Relaxed structures: I4/mcm Mo5Si3(110) on F-43m GaSb(110)

3 cells of Mo5Si3(110) on 4 of GaSb(110), with [1-11] along [1-1-2]; the film is strained by +3.6% and +2.0% in the plane and −1.8% along its normal. The learned potential PET-MAD placed the film on the substrate, for up to three pairs of terminations. DFT then relaxed up to 6 Å on each side of the interface, with the rest of the substrate held and the rest of the film rigid, and the same atoms of each slab alone.

The interface (44 Ga, 60 Mo, 44 Sb and 36 Si atoms), relaxed in r2SCAN+rVV10:
184
Lattice="4.3202 6.1097 0 -12.9606 6.1097 0 0 0 50.4" pbc="T T F"
Sb -2.166 1.736 7.231
Sb -10.806 7.846 7.231
Sb -6.486 7.846 7.231
Sb -2.165 7.846 7.231
Ga -0.007 0.458 8.011
Ga -8.648 6.568 8.011
Ga -4.328 6.568 8.011
Ga -0.007 6.568 8.011
Ga -2.155 3.026 9.569
Ga -10.796 9.136 9.569
Ga -6.476 9.136 9.569
Ga -2.155 9.136 9.569
Sb -8.637 4.568 9.697
Sb -4.317 4.568 9.697
Sb 0.003 4.568 9.697
Sb -8.637 10.677 9.697
Ga 0.003 0.015 11.84
Sb -2.157 1.552 11.804
Ga -8.637 6.124 11.84
Ga -4.317 6.124 11.84
Ga 0.003 6.124 11.84
Sb -10.797 7.662 11.804
Sb -6.477 7.662 11.804
Sb -2.157 7.662 11.804
Ga -6.48 3.055 13.986
Ga -2.16 3.055 13.986
Ga 2.16 3.055 13.986
Sb -8.64 4.582 13.986
Sb -4.32 4.582 13.986
Sb 0 4.582 13.986
Ga -6.48 9.165 13.986
Sb -8.64 10.692 13.986
Ga 0 0 16.146
Sb -2.16 1.527 16.146
Ga -8.64 6.11 16.146
Ga -4.32 6.11 16.146
Ga 0 6.11 16.146
Sb -10.8 7.637 16.146
Sb -6.48 7.637 16.146
Sb -2.16 7.637 16.146
Ga -6.48 3.055 18.306
Ga -2.16 3.055 18.306
Ga 2.16 3.055 18.306
Sb -8.64 4.582 18.306
Sb -4.32 4.582 18.306
Sb 0 4.582 18.306
Ga -6.48 9.165 18.306
Sb -8.64 10.692 18.306
Ga 0 0 20.466
Sb -2.16 1.527 20.466
Ga -8.64 6.11 20.466
Ga -4.32 6.11 20.466
Ga 0 6.11 20.466
Sb -10.8 7.637 20.466
Sb -6.48 7.637 20.466
Sb -2.16 7.637 20.466
Ga -6.48 3.055 22.626
Ga -2.16 3.055 22.626
Ga 2.16 3.055 22.626
Sb -8.64 4.582 22.626
Sb -4.32 4.582 22.626
Sb 0 4.582 22.626
Ga -6.48 9.165 22.626
Sb -8.64 10.692 22.626
Sb -2.182 1.498 24.738
Sb -6.464 7.597 24.688
Ga 0.03 0.063 24.763
Ga -8.643 6.125 24.808
Ga -4.328 6.066 24.756
Sb -2.183 7.587 24.8
Ga -0.02 6.056 24.853
Sb -10.78 7.719 24.866
Ga -6.463 9.398 26.552
Sb -4.407 4.39 26.79
Ga -2.129 3.027 26.871
Sb -8.61 4.687 27.043
Ga -2.307 9.024 27.018
Sb -8.642 10.838 26.991
Ga 2.123 3.153 27.079
Sb -0.087 4.668 27.15
Sb -1.822 1.149 28.749
Sb -6.583 7.906 28.713
Ga -4.616 5.958 28.831
Ga -7.294 11.483 29.22
Sb -10.763 7.953 29.428
Sb -2.198 7.872 29.518
Ga -9.04 5.396 29.651
Ga -0.539 5.537 29.703
Si -2.765 2.7 30.821
Mo -0.207 1.304 30.943
Mo -3.106 5.498 30.935
Mo -8.282 7.811 30.896
Mo -6.16 9.544 30.945
Mo -5.175 3.951 31.007
Mo 1.791 5.868 30.987
Si -5.728 6.665 31.007
Si -8.737 10.696 30.966
Mo -0.779 4.048 31.898
Mo -7.739 5.275 31.931
Mo -0.478 7.388 31.884
Mo -3.734 8.14 31.908
Mo -10.661 9.331 31.881
Mo -10.869 6.059 32.001
Mo -2.132 1.605 33.172
Si 0.504 1.964 33.213
Si -6.196 3.303 33.182
Mo -3.528 3.621 33.236
Si 1.021 5.32 33.236
Mo 3.67 5.67 33.246
Si -2.331 6.019 33.203
Si -9.062 7.427 33.209
Mo -7.876 9.76 33.233
Si -5.223 10.051 33.197
Mo -4.981 5.679 33.264
Mo -6.427 7.689 33.264
Mo -0.796 4.049 34.509
Mo -7.734 5.266 34.501
Mo -10.859 6.101 34.48
Mo -0.553 7.296 34.489
Mo -3.68 8.142 34.499
Mo -10.63 9.339 34.516
Si -2.817 2.599 35.467
Mo -5.425 3.826 35.541
Si -5.702 6.701 35.495
Mo -5.997 9.58 35.549
Si -8.59 10.767 35.482
Mo -0.223 1.426 35.554
Mo -3.098 5.505 35.562
Mo 1.764 5.873 35.564
Mo -8.309 7.888 35.563
Si 0.772 3.645 36.55
Si -9.309 5.682 36.55
Si -0.668 5.683 36.547
Si -10.748 7.719 36.547
Si -2.109 7.719 36.55
Si -3.548 9.756 36.547
Mo -1.667 3.451 37.534
Mo -6.87 5.875 37.531
Mo -4.548 7.524 37.534
Mo 0.331 7.912 37.531
Mo -9.75 9.948 37.531
Mo -7.428 11.598 37.534
Si -4.267 4.665 37.641
Si 2.933 6.701 37.641
Si -7.147 8.738 37.641
Mo 0.638 2.021 38.563
Mo -6.291 3.233 38.561
Mo 0.909 5.269 38.561
Mo -2.242 6.094 38.563
Mo -9.172 7.306 38.561
Mo -5.122 10.167 38.563
Mo -2.105 1.608 39.873
Mo -3.547 3.645 39.871
Si -0.89 3.993 39.892
Si -7.636 5.329 39.892
Mo -4.985 5.681 39.873
Mo 3.654 5.682 39.871
Si -10.971 6.029 39.892
Si -0.436 7.366 39.892
Mo -6.427 7.718 39.871
Si -3.77 8.066 39.892
Si -10.516 9.402 39.892
Mo -7.866 9.754 39.873
Mo 0.596 1.989 41.24
Mo -6.242 3.265 41.242
Mo 0.958 5.301 41.242
Mo -2.284 6.062 41.24
Mo -9.122 7.338 41.242
Mo -5.164 10.135 41.24
Mo -1.692 3.423 42.212
Si -4.26 4.66 42.205
Mo -6.824 5.903 42.21
Si 2.94 6.696 42.205
Mo -4.573 7.496 42.212
Mo 0.377 7.939 42.21
Si -7.141 8.733 42.205
Mo -9.704 9.976 42.21
Mo -7.453 11.569 42.212
Si 0.782 3.648 43.178
Si -9.299 5.684 43.178
Si -0.664 5.681 43.179
Si -10.744 7.717 43.179
Si -2.098 7.721 43.178
Si -3.544 9.754 43.179

The strained slab of I4/mcm Mo5Si3(110) alone (60 Mo and 36 Si atoms), relaxed in r2SCAN+rVV10:
96
Lattice="4.3202 6.1097 0 -12.9606 6.1097 0 0 0 25.6" pbc="T T F"
Si -2.834 2.625 6.6
Si -5.714 6.698 6.6
Si -8.594 10.771 6.6
Mo -0.416 1.277 6.81
Mo -5.256 3.971 6.809
Mo -3.296 5.35 6.81
Mo 1.945 6.008 6.809
Mo -8.136 8.045 6.809
Mo -6.177 9.423 6.81
Mo -0.84 3.988 7.753
Mo -7.708 5.336 7.753
Mo -10.921 6.025 7.753
Mo -0.507 7.373 7.753
Mo -3.72 8.061 7.753
Mo -10.588 9.41 7.753
Mo -2.132 1.609 9.03
Si 0.549 1.947 8.954
Si -6.219 3.304 8.955
Mo -3.538 3.642 9.029
Si 0.982 5.341 8.955
Mo -5.013 5.682 9.03
Mo 3.663 5.678 9.029
Si -2.331 6.02 8.954
Si -9.099 7.377 8.955
Mo -6.418 7.715 9.029
Mo -7.893 9.755 9.03
Si -5.211 10.094 8.954
Mo -0.796 4.05 10.279
Mo -7.755 5.274 10.279
Mo -10.876 6.087 10.279
Mo -0.554 7.31 10.279
Mo -3.676 8.123 10.279
Mo -10.635 9.347 10.279
Mo -0.217 1.43 11.324
Si -2.835 2.626 11.272
Mo -5.454 3.82 11.325
Mo -3.097 5.503 11.324
Mo 1.747 5.857 11.325
Si -5.715 6.699 11.272
Mo -8.334 7.893 11.325
Mo -5.977 9.576 11.324
Si -8.596 10.772 11.272
Si 0.764 3.643 12.335
Si -9.317 5.68 12.335
Si -0.676 5.681 12.332
Si -10.756 7.717 12.332
Si -2.117 7.716 12.335
Si -3.556 9.754 12.332
Mo -1.676 3.449 13.319
Mo -6.878 5.873 13.316
Mo -4.556 7.522 13.319
Mo 0.322 7.909 13.316
Mo -9.758 9.946 13.316
Mo -7.436 11.595 13.319
Si -4.275 4.662 13.426
Si 2.925 6.699 13.426
Si -7.155 8.735 13.426
Mo 0.63 2.019 14.349
Mo -6.299 3.231 14.346
Mo 0.901 5.267 14.346
Mo -2.25 6.092 14.349
Mo -9.18 7.304 14.346
Mo -5.13 10.165 14.349
Mo -2.113 1.606 15.658
Mo -3.555 3.643 15.656
Si -0.898 3.991 15.678
Si -7.644 5.327 15.677
Mo -4.994 5.679 15.658
Mo 3.646 5.679 15.656
Si -10.979 6.027 15.678
Si -0.444 7.363 15.677
Mo -6.435 7.716 15.656
Si -3.778 8.064 15.678
Si -10.524 9.4 15.677
Mo -7.874 9.752 15.658
Mo 0.588 1.986 17.026
Mo -6.25 3.263 17.027
Mo 0.95 5.299 17.027
Mo -2.292 6.059 17.026
Mo -9.13 7.336 17.027
Mo -5.172 10.133 17.026
Mo -1.7 3.421 17.998
Si -4.269 4.658 17.99
Mo -6.832 5.901 17.995
Si 2.932 6.694 17.99
Mo -4.581 7.494 17.998
Mo 0.369 7.937 17.995
Si -7.149 8.731 17.99
Mo -9.712 9.974 17.995
Mo -7.461 11.567 17.998
Si 0.774 3.645 18.963
Si -9.307 5.682 18.963
Si -0.672 5.679 18.965
Si -10.752 7.715 18.965
Si -2.106 7.718 18.963
Si -3.552 9.752 18.965

The interface (44 Ga, 60 Mo, 44 Sb and 36 Si atoms), relaxed in r2SCAN+rVV10:
184
Lattice="4.3202 6.1097 0 -12.9606 6.1097 0 0 0 50.4" pbc="T T F"
Sb -2.166 1.736 7.132
Sb -10.806 7.846 7.132
Sb -6.486 7.846 7.132
Sb -2.165 7.846 7.132
Ga -0.007 0.458 7.911
Ga -8.648 6.568 7.911
Ga -4.328 6.568 7.911
Ga -0.007 6.568 7.911
Ga -2.155 3.026 9.469
Ga -10.796 9.136 9.469
Ga -6.476 9.136 9.469
Ga -2.155 9.136 9.469
Sb -8.637 4.568 9.597
Sb -4.317 4.568 9.597
Sb 0.003 4.568 9.597
Sb -8.637 10.677 9.597
Ga 0.003 0.015 11.74
Sb -2.157 1.552 11.704
Ga -8.637 6.124 11.74
Ga -4.317 6.124 11.74
Ga 0.003 6.124 11.74
Sb -10.797 7.662 11.704
Sb -6.477 7.662 11.704
Sb -2.157 7.662 11.704
Ga -6.48 3.055 13.886
Ga -2.16 3.055 13.886
Ga 2.16 3.055 13.886
Sb -8.64 4.582 13.886
Sb -4.32 4.582 13.886
Sb 0 4.582 13.886
Ga -6.48 9.165 13.886
Sb -8.64 10.692 13.886
Ga 0 0 16.046
Sb -2.16 1.527 16.046
Ga -8.64 6.11 16.046
Ga -4.32 6.11 16.046
Ga 0 6.11 16.046
Sb -10.8 7.637 16.046
Sb -6.48 7.637 16.046
Sb -2.16 7.637 16.046
Ga -6.48 3.055 18.206
Ga -2.16 3.055 18.206
Ga 2.16 3.055 18.206
Sb -8.64 4.582 18.206
Sb -4.32 4.582 18.206
Sb 0 4.582 18.206
Ga -6.48 9.165 18.206
Sb -8.64 10.692 18.206
Ga 0 0 20.366
Sb -2.16 1.527 20.366
Ga -8.64 6.11 20.366
Ga -4.32 6.11 20.366
Ga 0 6.11 20.366
Sb -10.8 7.637 20.366
Sb -6.48 7.637 20.366
Sb -2.16 7.637 20.366
Ga -6.48 3.055 22.526
Ga -2.16 3.055 22.526
Ga 2.16 3.055 22.526
Sb -8.64 4.582 22.526
Sb -4.32 4.582 22.526
Sb 0 4.582 22.526
Ga -6.48 9.165 22.526
Sb -8.64 10.692 22.526
Sb -2.155 1.324 24.522
Ga -4.28 6.247 24.576
Ga -12.859 6.061 24.737
Ga -8.636 6.13 24.658
Sb -10.759 7.699 24.699
Sb -6.489 7.669 24.737
Sb -2.086 7.705 24.731
Ga -0.054 5.99 24.774
Sb -4.125 4.613 26.609
Ga -2.252 2.753 26.662
Ga 2.318 3.301 26.731
Ga -6.423 3.272 26.82
Sb -8.69 4.602 26.826
Sb -0.115 4.345 26.959
Ga -6.532 9.122 26.987
Sb -8.516 10.956 27.118
Sb 1.317 6.965 28.411
Ga -3.065 5.795 28.66
Sb -10.629 8.048 28.995
Ga -8.878 5.799 29.137
Sb -1.629 8.178 29.168
Ga -1.106 4.304 29.525
Sb -6.121 8.025 29.588
Ga 3.737 5.938 29.825
Si -1.768 2.05 30.253
Si -4.779 5.84 30.343
Si -7.647 10.123 30.281
Mo -2.316 6.201 31.134
Mo 0.654 2.059 31.183
Si 0.526 4.967 31.193
Mo -7.228 5.887 31.181
Mo 0.214 7.616 31.16
Si -2.841 9.291 31.15
Mo -9.982 9.789 31.166
Mo -5.279 10.306 31.19
Si -9.718 6.995 31.319
Mo -1.731 3.589 32.23
Mo -4.919 4.264 32.244
Mo -11.82 5.691 32.156
Mo 2.425 6.409 32.245
Mo -4.612 7.655 32.19
Mo -7.677 8.391 32.193
Mo -0.386 6.011 33.443
Mo -1.869 8.05 33.379
Si -0.13 1.619 33.519
Si -3.542 2.261 33.482
Mo 1.008 3.964 33.497
Si -3.038 5.653 33.471
Si -6.429 6.303 33.494
Mo -10.455 8.055 33.537
Si -5.9 9.744 33.502
Si -9.294 10.414 33.492
Mo -7.602 3.956 33.554
Mo -9.073 5.984 33.573
Mo -1.731 3.55 34.81
Mo -4.843 4.363 34.812
Mo -11.814 5.592 34.802
Mo 2.361 6.399 34.812
Mo -4.611 7.594 34.798
Mo -7.713 8.446 34.783
Si 0.299 4.99 35.734
Si -2.531 8.985 35.729
Si -9.777 7.025 35.772
Mo 0.589 2.115 35.851
Mo -7.168 5.796 35.85
Mo -2.291 6.189 35.851
Mo 0.033 7.832 35.85
Mo -10.048 9.869 35.85
Mo -5.171 10.262 35.851
Si -1.851 1.92 36.832
Si -3.292 3.955 36.835
Si -4.731 5.993 36.832
Si 3.909 5.992 36.835
Si -6.172 8.028 36.835
Si -7.611 10.066 36.832
Mo -5.731 3.761 37.819
Mo -0.852 4.148 37.816
Mo 1.47 5.798 37.819
Mo -10.933 6.185 37.816
Mo -8.611 7.834 37.819
Mo -3.733 8.222 37.816
Si 1.75 2.938 37.926
Si -8.33 4.974 37.926
Si -1.13 7.011 37.926
Mo -0.273 1.505 38.859
Mo -3.425 2.333 38.864
Mo -3.153 5.578 38.859
Mo -6.305 6.406 38.864
Mo -6.033 9.651 38.859
Mo -9.185 10.479 38.864
Si -1.636 3.62 40.164
Mo -7.63 3.947 40.152
Mo 1.052 3.96 40.157
Si -4.937 4.289 40.162
Si -11.716 5.657 40.164
Mo -9.028 5.997 40.157
Mo -0.43 5.983 40.152
Si 2.263 6.325 40.162
Si -4.516 7.693 40.164
Mo -10.51 8.02 40.152
Mo -1.828 8.033 40.157
Si -7.818 8.362 40.162
Mo -0.313 1.648 41.53
Mo -3.378 2.187 41.526
Mo -3.193 5.721 41.53
Mo -6.258 6.26 41.526
Mo -6.073 9.794 41.53
Mo -9.138 10.333 41.526
Mo -5.746 3.699 42.415
Mo -0.816 4.204 42.418
Mo 1.455 5.735 42.415
Mo -10.896 6.241 42.418
Mo -8.626 7.772 42.415
Mo -3.696 8.277 42.418
Si 1.761 2.928 42.476
Si -8.319 4.965 42.476
Si -1.119 7.001 42.476
Si -3.28 3.95 43.272
Si 3.921 5.987 43.272
Si -6.16 8.023 43.272

The strained slab of I4/mcm Mo5Si3(110) alone (60 Mo and 36 Si atoms), relaxed in r2SCAN+rVV10:
96
Lattice="4.3202 6.1097 0 -12.9606 6.1097 0 0 0 25.92" pbc="T T F"
Si -1.758 1.891 6.521
Si -4.638 5.965 6.521
Si -7.519 10.038 6.521
Si 0.402 4.946 7.251
Si -9.679 6.982 7.251
Si -2.478 9.019 7.251
Mo 0.677 2.145 7.41
Mo -7.074 5.71 7.41
Mo -2.202 6.218 7.41
Mo 0.128 7.746 7.41
Mo -9.954 9.783 7.41
Mo -5.083 10.292 7.409
Mo -1.709 3.656 8.295
Mo -4.689 4.2 8.296
Mo -11.789 5.693 8.295
Mo 2.511 6.237 8.296
Mo -4.589 7.73 8.294
Mo -7.569 8.273 8.296
Si -0.086 1.562 9.646
Si -3.431 2.22 9.646
Mo -7.466 3.943 9.615
Mo 1.069 3.913 9.616
Si -2.966 5.636 9.646
Mo -9.012 5.949 9.616
Mo -0.266 5.979 9.616
Si -6.311 6.293 9.646
Mo -10.347 8.016 9.616
Mo -1.812 7.986 9.616
Si -5.846 9.709 9.646
Si -9.191 10.367 9.646
Mo -1.633 3.536 10.918
Mo -4.765 4.32 10.918
Mo -11.713 5.573 10.918
Mo 2.436 6.356 10.918
Mo -4.513 7.609 10.918
Mo -7.645 8.393 10.918
Si 0.401 4.946 11.876
Si -9.68 6.983 11.876
Si -2.479 9.02 11.875
Mo 0.679 2.087 11.975
Mo -7.077 5.768 11.973
Mo -2.201 6.16 11.975
Mo 0.123 7.804 11.973
Mo -9.958 9.841 11.973
Mo -5.081 10.234 11.975
Si -1.761 1.892 12.955
Si -3.201 3.927 12.958
Si -4.641 5.965 12.955
Si 3.999 5.964 12.958
Si -6.081 8 12.958
Si -7.521 10.038 12.955
Mo -5.64 3.733 13.942
Mo -0.762 4.12 13.939
Mo 1.56 5.77 13.942
Mo -10.843 6.157 13.939
Mo -8.521 7.806 13.942
Mo -3.642 8.194 13.939
Si 1.841 2.91 14.049
Si -8.24 4.946 14.049
Si -1.04 6.983 14.049
Mo -0.183 1.477 14.982
Mo -3.335 2.305 14.987
Mo -3.063 5.55 14.982
Mo -6.215 6.378 14.987
Mo -5.943 9.623 14.982
Mo -9.095 10.451 14.987
Si -1.546 3.592 16.287
Mo -7.54 3.919 16.276
Mo 1.143 3.932 16.28
Si -4.847 4.261 16.285
Si -11.626 5.628 16.287
Mo -8.938 5.969 16.28
Mo -0.34 5.955 16.276
Si 2.353 6.297 16.285
Si -4.426 7.665 16.287
Mo -10.42 7.992 16.276
Mo -1.738 8.005 16.28
Si -7.727 8.334 16.285
Mo -3.288 2.159 17.649
Mo -6.168 6.232 17.649
Mo -9.048 10.305 17.649
Mo -0.222 1.62 17.654
Mo -3.103 5.693 17.654
Mo -5.983 9.766 17.654
Mo -5.655 3.671 18.538
Mo -0.725 4.176 18.541
Mo 1.545 5.707 18.538
Mo -10.806 6.213 18.541
Mo -8.535 7.744 18.538
Mo -3.605 8.249 18.541
Si 1.851 2.9 18.6
Si -8.229 4.937 18.6
Si -1.029 6.973 18.6
Si -3.19 3.922 19.396
Si 4.011 5.959 19.396
Si -6.07 7.995 19.396

The interface (44 Ga, 60 Mo, 44 Sb and 36 Si atoms), relaxed in r2SCAN+rVV10:
184
Lattice="4.3202 6.1097 0 -12.9606 6.1097 0 0 0 50.4" pbc="T T F"
Sb -2.166 1.736 7.213
Sb -10.806 7.846 7.213
Sb -6.486 7.846 7.213
Sb -2.165 7.846 7.213
Ga -0.007 0.458 7.993
Ga -8.648 6.568 7.993
Ga -4.328 6.568 7.993
Ga -0.007 6.568 7.993
Ga -2.155 3.026 9.551
Ga -10.796 9.136 9.551
Ga -6.476 9.136 9.551
Ga -2.155 9.136 9.551
Sb -8.637 4.568 9.679
Sb -4.317 4.568 9.679
Sb 0.003 4.568 9.679
Sb -8.637 10.677 9.679
Ga 0.003 0.015 11.822
Sb -2.157 1.552 11.786
Ga -8.637 6.124 11.822
Ga -4.317 6.124 11.822
Ga 0.003 6.124 11.822
Sb -10.797 7.662 11.786
Sb -6.477 7.662 11.786
Sb -2.157 7.662 11.786
Ga -6.48 3.055 13.967
Ga -2.16 3.055 13.967
Ga 2.16 3.055 13.967
Sb -8.64 4.582 13.967
Sb -4.32 4.582 13.967
Sb 0 4.582 13.967
Ga -6.48 9.165 13.967
Sb -8.64 10.692 13.967
Ga 0 0 16.128
Sb -2.16 1.527 16.128
Ga -8.64 6.11 16.128
Ga -4.32 6.11 16.128
Ga 0 6.11 16.128
Sb -10.8 7.637 16.128
Sb -6.48 7.637 16.128
Sb -2.16 7.637 16.128
Ga -6.48 3.055 18.288
Ga -2.16 3.055 18.288
Ga 2.16 3.055 18.288
Sb -8.64 4.582 18.288
Sb -4.32 4.582 18.288
Sb 0 4.582 18.288
Ga -6.48 9.165 18.288
Sb -8.64 10.692 18.288
Ga 0 0 20.448
Sb -2.16 1.527 20.448
Ga -8.64 6.11 20.448
Ga -4.32 6.11 20.448
Ga 0 6.11 20.448
Sb -10.8 7.637 20.448
Sb -6.48 7.637 20.448
Sb -2.16 7.637 20.448
Ga -6.48 3.055 22.608
Ga -2.16 3.055 22.608
Ga 2.16 3.055 22.608
Sb -8.64 4.582 22.608
Sb -4.32 4.582 22.608
Sb 0 4.582 22.608
Ga -6.48 9.165 22.608
Sb -8.64 10.692 22.608
Ga 0.002 6.123 24.727
Sb -10.83 7.593 24.691
Sb -2.145 7.617 24.707
Sb -2.165 1.533 24.833
Ga -8.66 6.092 24.751
Ga -4.32 6.143 24.758
Sb -6.511 7.637 24.796
Ga -8.67 12.172 24.845
Ga 2.072 3.124 26.715
Ga -6.444 3.165 26.717
Sb -8.67 4.486 26.83
Sb -0.077 4.572 26.844
Sb -4.294 4.697 26.982
Ga -6.538 9.079 27.027
Ga -2.215 3.024 27.055
Sb -8.72 10.618 27.053
Sb -11.005 7.3 28.432
Ga -8.709 6.113 28.859
Ga 0.033 5.994 29.01
Sb -1.461 8.31 29.058
Sb -6.557 7.623 29.291
Sb -2.171 1.419 29.372
Ga -4.664 5.592 29.53
Ga -8.744 11.797 29.451
Si 0.458 3.224 30.924
Si -9.609 5.176 30.88
Si -1.119 5.173 30.922
Si -2.66 7.137 30.902
Si -3.876 9.326 30.934
Si -11.045 7.378 30.966
Mo -0.591 0.937 31.737
Mo -5.717 3.363 31.721
Si -8.885 10.351 31.718
Si -3.201 2.281 31.768
Mo -3.586 5.006 31.816
Mo 1.382 5.435 31.803
Mo -8.483 7.511 31.82
Mo -6.342 9.066 31.759
Si -6.039 6.211 31.923
Mo -11.246 5.601 32.827
Mo -0.831 6.943 32.814
Mo -10.839 8.984 32.847
Mo -1.199 3.581 32.854
Mo -8.036 4.859 32.864
Mo -4.061 7.684 32.889
Mo -2.458 1.192 34.101
Si 0.197 1.503 34.121
Si 0.684 4.923 34.14
Mo 3.328 5.247 34.1
Si -2.697 5.586 34.145
Si -9.388 6.952 34.145
Si -2.172 8.999 34.136
Mo -8.215 9.345 34.111
Mo -3.868 3.208 34.16
Mo -5.335 5.252 34.185
Mo -6.761 7.293 34.162
Si -5.582 9.674 34.154
Mo -0.892 6.864 35.449
Mo -1.122 3.635 35.475
Mo -8.084 4.83 35.482
Mo -11.19 5.679 35.458
Mo -3.999 7.72 35.471
Mo -10.976 8.901 35.466
Si -3.163 2.202 36.392
Si -6.043 6.275 36.392
Si -8.923 10.349 36.392
Mo -0.56 0.988 36.499
Mo -5.764 3.417 36.5
Mo -3.44 5.061 36.499
Mo 1.437 5.453 36.5
Mo -8.644 7.49 36.5
Mo -6.32 9.134 36.499
Si 0.436 3.22 37.483
Si -9.645 5.257 37.483
Si -1.003 5.258 37.48
Si -11.084 7.294 37.48
Si -2.444 7.293 37.483
Si -3.884 9.331 37.48
Mo -1.992 3.029 38.474
Si -4.603 4.242 38.536
Mo -7.211 5.448 38.473
Si 2.597 6.278 38.536
Mo -4.873 7.103 38.474
Mo -0.011 7.485 38.473
Si -7.483 8.315 38.536
Mo -10.091 9.522 38.473
Mo -7.753 11.176 38.474
Mo 0.295 1.588 39.519
Mo 0.586 4.852 39.514
Mo -2.585 5.661 39.519
Mo -9.495 6.888 39.514
Mo -2.295 8.925 39.514
Mo -5.465 9.734 39.519
Mo -2.435 1.178 40.791
Mo -3.885 3.227 40.788
Si -1.212 3.582 40.832
Si -7.986 4.896 40.835
Mo -5.315 5.251 40.791
Mo 3.315 5.264 40.788
Si -11.293 5.619 40.832
Si -0.786 6.933 40.835
Mo -6.765 7.3 40.788
Si -4.092 7.655 40.832
Si -10.866 8.969 40.835
Mo -8.196 9.324 40.791
Mo 0.217 1.527 42.078
Mo 0.672 4.911 42.079
Mo -2.663 5.6 42.078
Mo -9.408 6.948 42.079
Mo -2.208 8.984 42.079
Mo -5.543 9.673 42.078
Mo -2.179 2.884 42.974
Mo -7.012 5.581 42.978
Mo -5.059 6.957 42.974
Mo 0.188 7.617 42.978
Mo -9.892 9.654 42.978
Mo -7.94 11.03 42.974
Si -4.593 4.233 43.184
Si 2.607 6.27 43.184
Si -7.473 8.306 43.184

The strained slab of I4/mcm Mo5Si3(110) alone (60 Mo and 36 Si atoms), relaxed in r2SCAN+rVV10:
96
Lattice="4.3202 6.1097 0 -12.9606 6.1097 0 0 0 25.6" pbc="T T F"
Si 0.407 3.201 6.664
Si -9.674 5.238 6.664
Si -1.032 5.238 6.692
Si -11.113 7.274 6.692
Si -2.474 7.274 6.664
Si -3.913 9.311 6.692
Mo -0.659 0.94 7.62
Si -3.193 2.182 7.553
Mo -5.726 3.426 7.621
Mo -3.539 5.013 7.62
Mo 1.474 5.463 7.621
Si -6.074 6.255 7.553
Mo -8.606 7.499 7.621
Mo -6.419 9.086 7.62
Si -8.954 10.328 7.553
Mo -1.207 3.56 8.611
Mo -8.06 4.879 8.611
Mo -11.288 5.596 8.611
Mo -0.86 6.915 8.611
Mo -4.087 7.633 8.611
Mo -10.94 8.952 8.611
Mo -2.497 1.178 9.926
Si 0.151 1.495 9.915
Mo -3.891 3.186 9.926
Si 0.662 4.906 9.916
Mo 3.309 5.223 9.926
Mo -5.378 5.251 9.926
Si -2.73 5.568 9.915
Si -9.419 6.943 9.916
Mo -6.771 7.259 9.926
Si -2.218 8.979 9.916
Mo -8.258 9.324 9.926
Si -5.61 9.641 9.915
Mo 1.952 2.779 11.232
Mo -1.14 3.622 11.231
Mo -8.129 4.815 11.232
Mo -11.221 5.659 11.231
Mo -0.928 6.852 11.232
Mo -4.021 7.695 11.231
Si -3.195 2.182 12.175
Si -6.075 6.255 12.175
Si -8.956 10.328 12.175
Mo -0.592 0.967 12.281
Mo -5.796 3.397 12.282
Mo -3.472 5.04 12.281
Mo 1.405 5.433 12.282
Mo -8.676 7.47 12.282
Mo -6.352 9.114 12.281
Si 0.404 3.2 13.266
Si -9.677 5.237 13.266
Si -1.036 5.238 13.263
Si -11.116 7.274 13.263
Si -2.476 7.273 13.266
Si -3.916 9.311 13.263
Mo -2.025 3.009 14.256
Si -4.635 4.222 14.319
Mo -7.243 5.428 14.256
Si 2.565 6.258 14.319
Mo -4.905 7.082 14.256
Mo -0.043 7.465 14.256
Si -7.515 8.295 14.319
Mo -10.124 9.501 14.256
Mo -7.785 11.155 14.256
Mo 0.263 1.568 15.302
Mo 0.553 4.832 15.297
Mo -2.617 5.641 15.302
Mo -9.527 6.868 15.297
Mo -2.327 8.905 15.297
Mo -5.497 9.714 15.302
Mo -3.917 3.207 16.571
Si -1.244 3.562 16.614
Si -8.018 4.876 16.617
Mo -5.348 5.231 16.574
Mo 3.283 5.243 16.571
Si -11.325 5.598 16.614
Si -0.818 6.913 16.617
Mo -6.797 7.28 16.571
Mo 1.853 7.268 16.574
Si -4.125 7.635 16.614
Si -10.898 8.949 16.617
Mo -8.228 9.304 16.574
Mo 0.185 1.506 17.861
Mo 0.64 4.891 17.861
Mo -2.695 5.579 17.861
Mo -9.44 6.927 17.861
Mo -2.24 8.964 17.861
Mo -5.575 9.653 17.861
Mo -2.212 2.864 18.757
Mo -7.044 5.56 18.761
Mo -5.092 6.937 18.757
Mo 0.156 7.597 18.761
Mo -9.924 9.633 18.761
Mo -7.972 11.01 18.757
Si -4.625 4.213 18.967
Si 2.575 6.25 18.967
Si -7.505 8.286 18.967
